Relaxed structures: P63/mcm Sc5Si3(10-10) on Pm-3m KTaO3(110)

1 cell of Sc5Si3(10-10) on 2 of KTaO3(110), with [0001] along [1-10]; the film is strained by +1.0% and −3.3% in the plane and +0.4% along its normal. The learned potential PET-MAD placed the film on the substrate, for up to three pairs of terminations. DFT then relaxed up to 6 Å on each side of the interface, with the rest of the substrate held and the rest of the film rigid, and the same atoms of each slab alone.

The interface (14 K, 42 O, 20 Sc, 12 Si and 14 Ta atoms), relaxed in r2SCAN+rVV10:
102
Lattice="0 5.6315 0 -7.9641 0 0 0 0 46.08" pbc="T T F"
O -5.971 3.974 6.588
O -1.989 3.974 6.588
K -3.983 5.551 7.354
K -0.002 5.551 7.354
O -3.982 2.581 7.943
O 0 2.581 7.943
Ta -5.981 2.902 8.023
Ta -1.999 2.902 8.023
O -5.972 1.135 9.138
O -1.99 1.135 9.138
O -5.976 4.091 9.425
O -1.994 4.091 9.425
Ta -5.974 0.048 10.711
Ta -1.992 0.048 10.711
O -3.982 5.622 10.749
O 0 5.622 10.749
K -3.983 2.818 10.765
K -0.002 2.818 10.765
O -5.973 1.408 12.126
O -1.991 1.408 12.126
O -5.973 4.224 12.126
O -1.991 4.224 12.126
K -3.982 0 13.534
K 0 0 13.534
Ta -5.973 2.816 13.534
O -3.982 2.816 13.534
Ta -1.991 2.816 13.534
O 0 2.816 13.534
O -5.973 1.408 14.942
O -1.991 1.408 14.942
O -5.973 4.224 14.942
O -1.991 4.224 14.942
Ta -5.973 0 16.35
O -3.982 0 16.35
Ta -1.991 0 16.35
O 0 0 16.35
K -3.982 2.816 16.35
K 0 2.816 16.35
O -5.973 1.408 17.757
O -1.991 1.408 17.757
O -5.973 4.224 17.757
O -1.991 4.224 17.757
K -3.982 0 19.165
K 0 0 19.165
Ta -5.973 2.816 19.165
O -3.982 2.816 19.165
Ta -1.991 2.816 19.165
O 0 2.816 19.165
O -5.978 1.438 20.626
O -2.002 1.417 20.623
O -5.971 4.247 20.59
O -1.992 4.222 20.622
K -3.977 2.813 21.949
Ta -5.968 0.006 21.966
O -0.013 0.033 22.014
K -7.945 2.816 21.971
O -3.978 5.628 22.045
Ta -1.971 5.623 21.953
O -6.077 4.187 23.368
O -5.969 1.355 23.517
O -1.977 1.366 23.53
O -1.95 4.231 23.506
Ta -1.933 2.799 24.747
K -4.003 5.611 24.694
K -7.931 0.009 24.815
O -3.943 2.833 24.847
Ta -5.841 2.88 24.758
O -0.004 2.799 25.001
O -6.117 4.231 26.134
O -1.921 2.852 26.742
Sc -7.646 2.931 27.242
Sc -5.687 5.58 27.586
Sc -2.659 1.436 28.117
Sc -2.639 4.231 28.168
Si -0.271 0.035 28.461
Si -5.1 2.772 28.6
Si -4.256 0.04 29.993
Si -1.134 2.82 30.019
Sc -6.68 4.228 30.347
Sc -6.7 1.423 30.39
Sc -1.74 0.014 31.015
Sc -3.645 2.822 31.048
Si -7.534 0.022 32.681
Sc -4.631 0.013 32.68
Si -5.813 2.824 32.682
Sc -0.752 2.824 32.682
Sc -1.725 0.008 34.344
Sc -3.657 2.828 34.344
Sc -6.672 1.421 34.962
Sc -6.672 4.236 34.954
Si -4.255 0.012 35.334
Si -1.125 2.827 35.335
Si -0.25 0.009 36.894
Si -5.132 2.827 36.896
Sc -2.695 1.42 37.208
Sc -2.692 4.234 37.21
Sc -5.69 0.011 37.795
Sc -7.657 2.825 37.795
Si -3.691 0.009 39.422
Si -1.694 2.825 39.422
Sc -0.993 0.018 39.54
Sc -4.391 2.831 39.542

The strained slab of P63/mcm Sc5Si3(10-10) alone (20 Sc and 12 Si atoms), relaxed in r2SCAN+rVV10:
32
Lattice="0 5.6315 0 -7.9641 0 0 0 0 25.6" pbc="T T F"
Sc -5.577 0.053 6.849
Sc -7.71 2.87 6.849
Sc -2.659 1.46 7.362
Sc -2.663 4.275 7.363
Si -0.202 0.05 7.53
Si -5.121 2.867 7.531
Si -4.208 0.053 9.226
Si -1.115 2.869 9.228
Sc -6.644 1.461 9.559
Sc -6.644 4.277 9.565
Sc -1.692 0.051 10.2
Sc -3.632 2.868 10.2
Si -7.504 0.063 11.871
Sc -4.601 0.053 11.87
Si -5.784 2.864 11.871
Sc -0.722 2.864 11.872
Sc -1.695 0.048 13.534
Sc -3.628 2.868 13.534
Sc -6.642 4.276 14.144
Sc -6.643 1.462 14.152
Si -4.226 0.052 14.523
Si -1.096 2.867 14.524
Si -0.221 0.049 16.084
Si -5.103 2.868 16.085
Sc -2.665 1.46 16.398
Sc -2.663 4.274 16.4
Sc -5.661 0.052 16.984
Sc -7.628 2.866 16.985
Si -3.662 0.05 18.612
Si -1.665 2.865 18.612
Sc -0.964 0.059 18.729
Sc -4.361 2.871 18.732

The interface (14 K, 42 O, 20 Sc, 12 Si and 14 Ta atoms), relaxed in r2SCAN+rVV10:
102
Lattice="0 5.6315 0 -7.9641 0 0 0 0 46.08" pbc="T T F"
O -5.971 3.974 6.869
O -1.989 3.974 6.869
K -3.983 5.551 7.635
K -0.002 5.551 7.635
O -3.982 2.581 8.223
O 0 2.581 8.223
Ta -5.981 2.902 8.304
Ta -1.999 2.902 8.304
O -5.972 1.135 9.419
O -1.99 1.135 9.419
O -5.976 4.091 9.706
O -1.994 4.091 9.706
Ta -5.974 0.048 10.992
Ta -1.992 0.048 10.992
K -3.983 2.818 11.046
K -0.002 2.818 11.046
O -3.982 5.622 11.03
O 0 5.622 11.03
O -5.973 1.408 12.407
O -1.991 1.408 12.407
O -5.973 4.224 12.407
O -1.991 4.224 12.407
K -3.982 0 13.815
K 0 0 13.815
Ta -5.973 2.816 13.815
O -3.982 2.816 13.815
Ta -1.991 2.816 13.815
O 0 2.816 13.815
O -5.973 1.408 15.223
O -1.991 1.408 15.223
O -5.973 4.224 15.223
O -1.991 4.224 15.223
Ta -5.973 0 16.631
O -3.982 0 16.631
Ta -1.991 0 16.631
O 0 0 16.631
K -3.982 2.816 16.631
K 0 2.816 16.631
O -5.973 1.408 18.038
O -1.991 1.408 18.038
O -5.973 4.224 18.038
O -1.991 4.224 18.038
K -3.982 0 19.446
K 0 0 19.446
Ta -5.973 2.816 19.446
O -3.982 2.816 19.446
Ta -1.991 2.816 19.446
O 0 2.816 19.446
O -5.977 4.269 20.835
O -1.996 1.433 20.892
O -5.96 1.463 20.898
O -1.984 4.239 20.898
Ta -1.985 0.002 22.241
Ta -5.974 5.59 22.244
O -3.97 0.011 22.288
O -0.002 0.078 22.269
K -7.959 2.817 22.269
K -3.993 2.828 22.266
O -6.025 4.204 23.611
O -5.939 1.394 23.79
O -2.042 1.449 23.8
O -1.884 4.262 23.765
K -3.993 0.102 24.877
K -7.92 5.585 24.878
Ta -5.989 2.773 25.125
Ta -2.025 2.848 25.095
O -3.942 3.109 25.185
O -0.027 2.761 25.31
O -5.936 4.468 26.243
O -2.163 2.973 27.179
Sc -4.147 4.063 27.338
Sc -0.177 1.892 27.375
Si -5.464 1.554 27.489
Si -6.915 4.72 27.646
Sc -3.05 1.63 28.866
Sc -1.233 4.445 28.878
Sc -6.233 3.067 29.691
Sc -5.979 0.266 29.804
Si -0.596 1.565 30.039
Si -3.682 4.321 30.031
Si -4.508 1.771 31.497
Si -7.717 4.538 31.492
Sc -2.221 0.234 31.893
Sc -2.049 3.056 31.929
Sc -7.082 1.645 32.533
Sc -5.153 4.459 32.532
Sc -4.178 1.643 34.195
Si -1.275 1.643 34.195
Si -2.996 4.473 34.194
Sc -0.093 4.463 34.193
Sc -7.103 1.648 35.852
Sc -5.132 4.461 35.852
Sc -2.137 0.241 36.48
Sc -2.132 3.057 36.474
Si -4.566 1.652 36.84
Si -7.668 4.465 36.838
Si -0.597 1.647 38.513
Si -3.671 4.461 38.513
Sc -6.117 0.24 38.666
Sc -6.12 3.057 38.67
Sc -3.204 1.654 39.189
Sc -1.065 4.466 39.191

The strained slab of P63/mcm Sc5Si3(10-10) alone (20 Sc and 12 Si atoms), relaxed in r2SCAN+rVV10:
32
Lattice="0 5.6315 0 -7.9641 0 0 0 0 25.6" pbc="T T F"
Sc -7.746 1.631 6.804
Sc -4.441 4.445 6.803
Si -5.095 1.629 6.958
Si -7.095 4.447 6.958
Sc -3.119 1.631 8.628
Sc -1.105 4.446 8.629
Sc -6.092 0.222 9.186
Sc -6.095 3.038 9.179
Si -0.585 1.631 9.441
Si -3.641 4.444 9.442
Si -4.543 1.632 11.052
Si -7.648 4.444 11.051
Sc -2.112 0.222 11.433
Sc -2.111 3.038 11.443
Sc -7.058 1.629 12.057
Sc -5.129 4.443 12.057
Sc -4.154 1.627 13.72
Si -1.251 1.627 13.72
Sc -0.069 4.447 13.718
Si -2.972 4.457 13.719
Sc -7.079 1.631 15.376
Sc -5.108 4.445 15.377
Sc -2.113 0.225 16.004
Sc -2.108 3.04 15.998
Si -4.542 1.636 16.364
Si -7.644 4.449 16.363
Si -0.573 1.631 18.037
Si -3.647 4.445 18.037
Sc -6.093 0.224 18.19
Sc -6.096 3.041 18.194
Sc -3.18 1.637 18.713
Sc -1.041 4.45 18.715

The interface (14 K, 42 O, 20 Sc, 12 Si and 14 Ta atoms), relaxed in r2SCAN+rVV10:
102
Lattice="0 5.6315 0 -7.9641 0 0 0 0 46.08" pbc="T T F"
O -5.971 3.974 6.681
O -1.989 3.974 6.681
K -3.983 5.551 7.447
K -0.002 5.551 7.447
O -3.982 2.581 8.036
O 0 2.581 8.036
Ta -5.981 2.902 8.116
Ta -1.999 2.902 8.116
O -5.972 1.135 9.231
O -1.99 1.135 9.231
O -5.976 4.091 9.518
O -1.994 4.091 9.518
Ta -5.974 0.048 10.804
Ta -1.992 0.048 10.804
O -3.982 5.622 10.842
O 0 5.622 10.842
K -3.983 2.818 10.858
K -0.002 2.818 10.858
O -5.973 1.408 12.219
O -1.991 1.408 12.219
O -5.973 4.224 12.219
O -1.991 4.224 12.219
K -3.982 0 13.627
K 0 0 13.627
Ta -5.973 2.816 13.627
O -3.982 2.816 13.627
Ta -1.991 2.816 13.627
O 0 2.816 13.627
O -5.973 1.408 15.035
O -1.991 1.408 15.035
O -5.973 4.224 15.035
O -1.991 4.224 15.035
Ta -5.973 0 16.443
O -3.982 0 16.443
Ta -1.991 0 16.443
O 0 0 16.443
K -3.982 2.816 16.443
K 0 2.816 16.443
O -5.973 1.408 17.851
O -1.991 1.408 17.851
O -5.973 4.224 17.851
O -1.991 4.224 17.851
K -3.982 0 19.259
K 0 0 19.259
Ta -5.973 2.816 19.259
O -3.982 2.816 19.259
Ta -1.991 2.816 19.259
O 0 2.816 19.259
O -5.974 1.431 20.708
O -1.976 1.419 20.711
O -5.973 4.233 20.678
O -1.991 4.226 20.708
Ta -5.975 5.62 22.028
O -3.978 0.024 22.076
K -3.959 2.813 22.075
K -0.034 2.815 22.078
O -7.957 5.618 22.106
Ta -1.982 5.627 22.076
O -5.908 4.241 23.503
O -6.017 1.375 23.559
O -1.969 1.411 23.584
O -1.996 4.255 23.584
K -3.952 5.628 24.666
Ta -6.038 2.812 24.798
O -4.011 2.603 24.925
Ta -2.058 2.804 24.946
O -7.953 2.886 24.91
K -7.953 5.627 24.852
O -5.471 4.309 26.223
O -2.634 4.161 26.466
Si -1.791 1.365 27.268
Sc -4.177 2.754 27.3
Si -6.643 4.185 27.528
Sc -4.202 5.487 27.645
Sc -1.308 4.164 28.046
Sc -7.149 1.4 28.216
Si -4.971 1.417 29.892
Sc -2.13 1.357 29.885
Si -3.283 4.087 29.902
Sc -6.098 4.171 30.001
Sc -1.09 4.171 31.54
Sc -7.127 1.349 31.579
Sc -4.11 2.755 32.22
Sc -4.114 5.574 32.163
Si -1.702 1.347 32.6
Si -6.54 4.169 32.605
Si -5.684 1.343 34.069
Si -2.557 4.168 34.067
Sc -0.14 2.758 34.475
Sc -0.142 5.574 34.48
Sc -3.162 1.349 35.072
Sc -5.08 4.162 35.073
Sc -6.057 1.345 36.741
Si -1.053 1.351 36.738
Si -7.193 4.163 36.737
Sc -2.188 4.165 36.742
Sc -3.173 1.346 38.555
Sc -5.07 4.162 38.55
Sc -0.14 2.757 38.958
Sc -0.14 5.57 38.956
Si -5.797 1.348 39.403
Si -2.446 4.166 39.405

The strained slab of P63/mcm Sc5Si3(10-10) alone (20 Sc and 12 Si atoms), relaxed in r2SCAN+rVV10:
32
Lattice="0 5.6315 0 -7.9641 0 0 0 0 25.6" pbc="T T F"
Si -1.824 1.309 6.718
Si -6.405 4.128 6.719
Sc -4.113 2.721 7.186
Sc -4.118 5.537 7.192
Sc -7.152 1.314 7.577
Sc -1.078 4.13 7.578
Si -5.014 1.316 9.385
Sc -2.041 1.313 9.377
Sc -6.19 4.129 9.379
Si -3.216 4.126 9.385
Sc -7.133 1.313 11.039
Sc -1.096 4.129 11.038
Sc -4.116 2.721 11.633
Sc -4.114 5.537 11.627
Si -1.695 1.312 12.064
Si -6.534 4.133 12.069
Si -5.678 1.307 13.534
Si -2.551 4.132 13.531
Sc -0.134 2.722 13.94
Sc -0.136 5.539 13.944
Sc -3.156 1.313 14.536
Sc -5.074 4.127 14.537
Sc -6.051 1.31 16.205
Si -1.047 1.315 16.203
Si -7.187 4.128 16.201
Sc -2.182 4.129 16.206
Sc -3.167 1.31 18.019
Sc -5.064 4.127 18.015
Sc -0.134 2.722 18.423
Sc -0.133 5.535 18.42
Si -5.791 1.312 18.867
Si -2.44 4.13 18.869
